Relaxed structures: Y3Si2I

Films of Y3Si2I with (11-20) faces were cut to different thicknesses. Each has the bulk's composition, and bare surfaces. Indices refer to the conventional cell of the ordered crystal (P-3m1). The in-plane lattice was held at the bulk's, and all atoms relaxed.

The (11-20) surface of Y3Si2I (P-3m1), 4.1 Å film, relaxed in PBEsol (Quantum ESPRESSO):
12
Lattice="10.6091 0 0 0 7.1619 0 0 0 15.0683" pbc="T T F"
Si 7.111 1.348 6.403
I 0 3.581 6.391
Si 3.498 5.814 6.403
Y 2.154 1.045 6.732
Y 8.455 6.117 6.732
Y 5.305 3.581 7.001
Y 5.305 0 8.067
Y 8.455 2.536 8.336
Y 2.154 4.626 8.336
I 0 0 8.677
Si 3.498 2.233 8.666
Si 7.111 4.929 8.666

The (11-20) surface of Y3Si2I (P-3m1), 6.2 Å film, relaxed in PBEsol (Quantum ESPRESSO):
18
Lattice="10.6091 0 0 0 7.1619 0 0 0 17.1366" pbc="T T F"
Si 6.909 1.159 6.36
Si 3.7 6.002 6.36
Y 2.209 1.134 6.649
I 0 3.581 6.553
Y 8.4 6.028 6.649
Y 5.305 3.581 6.661
I 0 0 8.568
Y 5.305 0 8.568
Y 8.286 2.264 8.568
Si 3.617 2.395 8.568
Si 6.992 4.767 8.568
Y 2.323 4.898 8.568
Y 2.209 1.134 10.487
Y 5.305 3.581 10.475
Y 8.4 6.028 10.487
I 0 3.581 10.584
Si 6.909 1.159 10.777
Si 3.7 6.002 10.777

The (11-20) surface of Y3Si2I (P-3m1), 8.3 Å film, relaxed in PBEsol (Quantum ESPRESSO):
24
Lattice="10.6091 0 0 0 7.1619 0 0 0 19.2049" pbc="T T F"
Si 6.96 1.208 6.402
I 0 3.581 6.444
Si 3.649 5.954 6.402
Y 2.221 1.096 6.732
Y 8.388 6.066 6.732
Y 5.305 3.581 6.782
Y 8.397 2.389 8.412
Y 2.212 4.773 8.412
Y 5.305 0 8.487
I 0 0 8.621
Si 3.607 2.365 8.632
Si 7.002 4.797 8.632
Si 7.002 1.216 10.573
I 0 3.581 10.583
Si 3.607 5.946 10.573
Y 5.305 3.581 10.718
Y 2.212 1.192 10.792
Y 8.397 5.97 10.792
Y 5.305 0 12.423
Y 8.388 2.485 12.473
Y 2.221 4.677 12.473
I 0 0 12.761
Si 3.649 2.373 12.803
Si 6.96 4.789 12.803
